Relaxed point defects in TlHfF7 (P21)

Each is one defect in a periodic cell, named by the atoms that it adds and removes. Nearby atoms may have rearranged, and its site needn't be the most stable one. Unless it was free, the lattice is the bulk crystal's, which may come from another functional.

One interstitial Ag atom (AgF14Hf2Tl2, net moment 1 μB), relaxed in r2SCAN with the lattice free:
19
Lattice="-0.0091 -5.6559 -0.0836 -5.5445 0.0067 -0.3492 1.2095 -0.0892 -8.9459" pbc="T T T"
F -0.539 -3.021 -8.483
Tl -3.754 -0.101 -7.7
F -2.716 -3.852 -6.9
F -1.963 -1.184 -6.568
Hf -1 -2.944 -6.492
F -0.066 -4.702 -6.248
F 0.683 -1.9 -6.241
F -1.287 -2.921 -4.542
Ag -1.088 -0.335 -4.346
F -3.368 -5.514 -4.123
F -4.907 -1.686 -3.148
F 0.001 -4.664 -2.797
F -2.349 -1.388 -2.288
F -2.594 -4.147 -2.118
Hf -3.966 -0.028 -2.146
Tl -0.864 -2.878 -1.665
F -4.917 -4.101 -0.914
F 0.029 -1.01 -0.615
F -3.199 -0.269 -0.252
